Relaxed structures: In0.5625Al0.0625Ga0.375As/AlAs0.1875Sb0.8125 on InP(001)

Each layer is strained to the substrate's lattice, and an alloy is one quasirandom cell.

A superlattice of the two layers (Al26As29Ga7In15Sb19), relaxed in r2SCAN:
96
Lattice="8.3226 0 0 0 8.3226 0 0 0 36.438" pbc="T T T"
In 0.006 4.061 0.605
In 8.292 0.097 0.708
Al 4.158 4.122 0.735
In 4.192 0.025 0.806
As 2.149 4.135 2.11
As 6.181 4.051 2.149
As 2.052 0.011 2.284
As 6.271 0.112 2.377
Ga 6.235 2.156 3.736
In 2.069 6.174 3.744
In 6.257 6.172 3.727
In 2.09 2.135 3.779
As 4.28 2.184 5.218
As 8.208 2.194 5.21
As 4.168 6.136 5.298
As 8.319 6.133 5.327
In 4.205 0.025 6.704
In 8.279 0.037 6.729
Ga 4.203 4.132 6.708
Ga 8.285 4.125 6.722
As 2.088 4.059 8.028
As 6.239 4.16 8.143
As 2.097 0.101 8.227
As 6.224 8.316 8.34
Ga 2.103 2.143 9.569
Ga 6.228 2.132 9.586
In 2.107 6.181 9.596
Ga 6.23 6.183 9.602
As 0.003 2.121 10.893
As 4.167 2.208 10.974
As 8.218 6.216 11.01
As 4.281 6.121 11.093
In 4.197 0.042 12.467
In 8.281 0.046 12.482
Al 4.212 4.124 12.529
In 8.27 4.127 12.558
As 2.19 4.165 13.909
As 2.084 8.318 13.977
As 6.231 0.114 14.102
As 6.131 4.05 14.092
In 2.1 2.102 15.499
In 2.118 6.219 15.516
Ga 6.216 2.069 15.572
In 6.206 6.256 15.552
As 4.228 2.062 17.043
As 8.248 2.082 16.99
As 0.016 6.25 17.072
As 4.144 6.262 17.173
Al 0.073 0.022 18.394
Al 4.185 4.12 18.414
Al 8.293 4.148 18.353
Al 4.078 0.045 18.48
Sb 6.269 0.031 19.947
As 2.043 0.054 19.897
Sb 2.053 4.119 19.931
Sb 6.266 4.131 20.02
Al 2.065 6.357 21.327
Al 1.981 1.976 21.471
Al 6.246 6.276 21.518
Al 6.364 2.041 21.624
As 0.059 2.027 23.041
Sb 4.125 2.037 23.022
Sb 0.057 6.274 23.023
Sb 4.096 6.292 23.009
Al 0.031 4.053 24.456
Al 4.139 4.166 24.546
Al 0.102 0.086 24.577
Al 4.046 0.004 24.671
As 2.05 0.018 26.102
Sb 6.26 0.013 26.095
Sb 6.27 4.148 26.098
Sb 2.056 4.151 26.117
Al 2.071 1.973 27.593
Al 2.06 6.356 27.573
Al 6.245 2.062 27.715
Al 6.26 6.262 27.693
Sb 4.112 2.037 29.234
Sb 4.117 6.287 29.232
Sb 0.043 2.03 29.259
Sb 0.043 6.299 29.251
Al 0.038 4.169 30.765
Al 4.122 4.151 30.774
Al 4.049 0.014 30.907
Al 0.103 8.32 30.933
Sb 6.25 4.132 32.325
As 2.086 0.018 32.416
Sb 6.228 0.018 32.393
Sb 2.072 4.155 32.406
Al 2.007 1.986 33.927
Al 6.205 6.219 33.911
Al 2.112 6.349 33.873
Al 6.332 2.09 34
As 0.026 2.04 35.377
Sb 0 6.278 35.415
Sb 4.149 2.132 35.474
Sb 4.157 6.178 35.536
